Relaxed crystal structures

Ti2ZnN (P63/mmc), relaxed in PBEsol:
{"group": "P6_3/mmc", "cell": {"a": 2.986, "c": 13.211}, "sites": [["Ti", "4f", "1/3", "2/3", 0.0843], ["Zn", "2d", "1/3", "2/3", 0.75], ["N", "2a", 0, 0, 0]]}
